Relaxed crystal structures

BeHfN2 (P3m1), relaxed in r2SCAN:
{"group": "P3m1", "cell": {"a": 3.145, "c": 4.855}, "sites": [["Hf", "1a", 0, 0, 0], ["N", "1b", "1/3", "2/3", 0.2136], ["Be", "1b", "1/3", "2/3", 0.5489], ["N", "1c", "2/3", "1/3", 0.7152]]}

BeTiN2 (P3m1), relaxed in r2SCAN:
{"group": "P3m1", "cell": {"a": 2.941, "c": 4.727}, "sites": [["Ti", "1a", 0, 0, 0], ["N", "1b", "1/3", "2/3", 0.2061], ["Be", "1b", "1/3", "2/3", 0.5592], ["N", "1c", "2/3", "1/3", 0.7155]]}

BeTiN2 (Pna21), relaxed in r2SCAN:
{"group": "Pna2_1", "cell": {"a": 5.435, "b": 6.191, "c": 4.6}, "sites": [["Be", "4a", 0.0766, 0.1238, 0], ["Ti", "4a", 0.0967, 0.626, -0.0221], ["N", "4a", 0.0643, 0.1118, 0.3743], ["N", "4a", 0.0928, 0.6328, 0.4029]]}

Be2VN3 (Cmc21), relaxed in r2SCAN:
{"group": "Cmc2_1", "cell": {"a": 8.677, "b": 5.122, "c": 4.686}, "sites": [["Be", "8b", 0.1726, 0.839, 0], ["V", "4a", 0, 0.3236, -0.0162], ["N", "4a", 0, 0.3261, 0.3799], ["N", "8b", 0.1687, 0.8394, 0.3756]]}

Be2VN3 (Cc), relaxed in r2SCAN:
{"group": "Cc", "cell": {"a": 8.905, "b": 5.063, "c": 5.492, "beta": 123.43}, "sites": [["V", "4a", -0.005, 0.0898, -0.014], ["Be", "4a", 0.3437, 0.0821, 0.0179], ["Be", "4a", 0.6712, 0.0795, 0.0195], ["N", "4a", 0.1378, 0.0898, 0.3905], ["N", "4a", 0.4649, 0.0715, 0.398], ["N", "4a", 0.8001, 0.0817, 0.4151]]}

Be4NbVN6 (P1), relaxed in r2SCAN:
{"group": "P1", "cell": {"a": 5.236, "b": 5.179, "c": 5.55, "alpha": 89.85, "beta": 119.12, "gamma": 60.2}, "sites": [["V", "1a", 0.99, 0.095, 0.986], ["Nb", "1a", 0.9631, 0.9186, 0.4611], ["Be", "1a", 0.6845, 0.7177, 0.0282], ["Be", "1a", 0.6787, 0.5686, 0.5208], ["Be", "1a", 0.3256, 0.4205, 0.0277], ["Be", "1a", 0.3298, 0.2453, 0.5171], ["N", "1a", 0.2879, 0.9507, 0.389], ["N", "1a", 0.274, 0.7706, 0.9029], ["N", "1a", 0.9275, 0.5723, 0.4071], ["N", "1a", 0.9257, 0.4613, 0.9036], ["N", "1a", 0.5725, 0.2987, 0.4286], ["N", "1a", 0.6235, 0.1019, 0.9581]]}

Be2NbN3 (Cc), relaxed in r2SCAN:
{"group": "Cc", "cell": {"a": 9.131, "b": 5.187, "c": 5.811, "beta": 122.69}, "sites": [["Nb", "4a", -0.02, 0.0936, -0.044], ["Be", "4a", 0.3375, 0.0775, 0.0321], ["Be", "4a", 0.6419, 0.0911, -0.0561], ["N", "4a", 0.1451, 0.0918, 0.3916], ["N", "4a", 0.4675, 0.0368, 0.42], ["N", "4a", 0.8127, 0.0874, 0.5156]]}

Be2TaN3 (Cc), relaxed in r2SCAN:
{"group": "Cc", "cell": {"a": 9.174, "b": 5.17, "c": 5.8, "beta": 122.69}, "sites": [["Ta", "4a", -0.02, 0.0929, -0.044], ["Be", "4a", 0.338, 0.0768, 0.0344], ["Be", "4a", 0.6412, 0.0916, -0.0582], ["N", "4a", 0.1447, 0.0895, 0.388], ["N", "4a", 0.4679, 0.0352, 0.4207], ["N", "4a", 0.8134, 0.0846, 0.5209]]}

Be2VN3 (Cc), relaxed in r2SCAN:
{"group": "Cc", "cell": {"a": 4.995, "b": 8.732, "c": 5.086, "beta": 109.44}, "sites": [["V", "4a", -0.006, 0.0884, -0.002], ["Be", "4a", -0.0183, 0.4155, -0.007], ["Be", "4a", -0.0046, 0.7441, -0.0084], ["N", "4a", 0.367, 0.083, 0.1214], ["N", "4a", 0.3612, 0.4127, 0.1137], ["N", "4a", 0.3667, 0.7514, 0.1241]]}

Be2VN3 (P1), relaxed in r2SCAN:
{"group": "P1", "cell": {"a": 5.088, "b": 5.068, "c": 7.238, "alpha": 82.7, "beta": 95.82, "gamma": 59.41}, "sites": [["V", "1a", 0.995, 0.005, 0.985], ["V", "1a", 0.4474, 0.8851, 0.3152], ["V", "1a", 0.897, 0.7639, 0.661], ["Be", "1a", 0.3485, 0.3179, 0.0014], ["Be", "1a", 0.6646, 0.6533, 0.0015], ["Be", "1a", 0.7743, 0.2213, 0.3324], ["Be", "1a", 0.118, 0.5349, 0.3315], ["Be", "1a", 0.2232, 0.1078, 0.6654], ["Be", "1a", 0.5548, 0.4309, 0.6654], ["N", "1a", 0.0742, 0.9099, 0.2465], ["N", "1a", 0.4281, 0.2436, 0.2506], ["N", "1a", 0.7643, 0.5668, 0.251], ["N", "1a", 0.5234, 0.7969, 0.5789], ["N", "1a", 0.8721, 0.1244, 0.5902], ["N", "1a", 0.2038, 0.4583, 0.5822], ["N", "1a", 0.9786, 0.6713, 0.9205], ["N", "1a", 0.3156, 0.0207, 0.9226], ["N", "1a", 0.6355, 0.3638, 0.9145]]}

Be2VN3 (P1), relaxed in r2SCAN:
{"group": "P1", "cell": {"a": 5.098, "b": 5.087, "c": 11.752, "alpha": 97.56, "beta": 93.48, "gamma": 59.35}, "sites": [["V", "1a", 0, 0.996, 0.989], ["V", "1a", 0.3427, 0.0539, 0.1873], ["V", "1a", 0.6771, 0.1175, 0.3968], ["V", "1a", 0.6675, 0.532, 0.5913], ["V", "1a", 0.0125, 0.5842, 0.7905], ["Be", "1a", 0.3465, 0.3221, 0], ["Be", "1a", 0.6669, 0.6547, 0], ["Be", "1a", 0.6643, 0.3993, 0.1987], ["Be", "1a", 0.0082, 0.7128, 0.1987], ["Be", "1a", 0.0027, 0.4638, 0.3994], ["Be", "1a", 0.3332, 0.7879, 0.3995], ["Be", "1a", 0.0152, 0.8541, 0.602], ["Be", "1a", 0.3324, 0.1885, 0.6017], ["Be", "1a", 0.3353, 0.9334, 0.8013], ["Be", "1a", 0.6678, 0.2547, 0.8002], ["N", "1a", -0.008, 0.0414, 0.1474], ["N", "1a", 0.3447, 0.3795, 0.1506], ["N", "1a", 0.6822, 0.7013, 0.1509], ["N", "1a", 0.3309, 0.107, 0.3475], ["N", "1a", 0.6762, 0.4406, 0.3558], ["N", "1a", 0.0104, 0.7703, 0.3502], ["N", "1a", 0.6735, 0.1634, 0.5539], ["N", "1a", 0.009, 0.5162, 0.5557], ["N", "1a", 0.3302, 0.8541, 0.5505], ["N", "1a", 0.659, 0.577, 0.7495], ["N", "1a", 0.0124, 0.9137, 0.7562], ["N", "1a", 0.35, 0.234, 0.7512], ["N", "1a", 0.0041, 0.6292, 0.9485], ["N", "1a", 0.342, 0.9824, 0.9555], ["N", "1a", 0.664, 0.3208, 0.9496]]}

Be2VN3 (Cmc21), relaxed in r2SCAN:
{"group": "Cmc2_1", "cell": {"a": 2.985, "b": 15.08, "c": 4.649}, "sites": [["V", "4a", 0, 0.1132, -0.012], ["Be", "4a", 0, 0.4411, -0.0224], ["Be", "4a", 0, 0.7782, -0.0026], ["N", "4a", 0, 0.1125, 0.3691], ["N", "4a", 0, 0.4469, 0.3566], ["N", "4a", 0, 0.7763, 0.3768]]}

Be2VN3 (Cc), relaxed in r2SCAN:
{"group": "Cc", "cell": {"a": 5.122, "b": 8.804, "c": 9.163, "beta": 90.54}, "sites": [["V", "4a", 0, 0.1624, -0.016], ["V", "4a", 0.6603, 0.163, 0.2337], ["Be", "4a", -0.0085, 0.4994, 0.0001], ["Be", "4a", 0.0029, 0.8346, 0.0011], ["Be", "4a", 0.6711, 0.499, 0.2503], ["Be", "4a", 0.6618, 0.8361, 0.2512], ["N", "4a", 0.0122, 0.1667, 0.1862], ["N", "4a", -0.01, 0.4942, 0.1904], ["N", "4a", -0.0115, 0.8348, 0.1991], ["N", "4a", 0.6746, 0.1605, 0.4363], ["N", "4a", 0.6656, 0.5073, 0.4403], ["N", "4a", 0.6569, 0.8355, 0.4492]]}

Be2VN3 (Cmc21), relaxed in HSEsol:
{"group": "Cmc2_1", "cell": {"a": 8.583, "b": 5.083, "c": 4.643}, "sites": [["Be", "8b", 0.172, 0.8384, 0], ["V", "4a", 0, 0.3234, -0.0163], ["N", "4a", 0, 0.3274, 0.3792], ["N", "8b", 0.168, 0.8393, 0.3763]]}

LiBe4V3N8 (P-4), relaxed in r2SCAN:
{"group": "P-4", "cell": {"a": 4.182, "c": 8.36}, "sites": [["Li", "1a", 0, 0, 0], ["V", "1c", 0.5, 0.5, 0], ["V", "2g", 0, 0.5, 0.2637], ["Be", "2g", 0, 0.5, 0.7325], ["Be", "1b", 0, 0, 0.5], ["Be", "1d", 0.5, 0.5, 0.5], ["N", "4h", 0.2718, 0.2609, 0.1381], ["N", "4h", 0.2474, 0.7511, 0.3809]]}
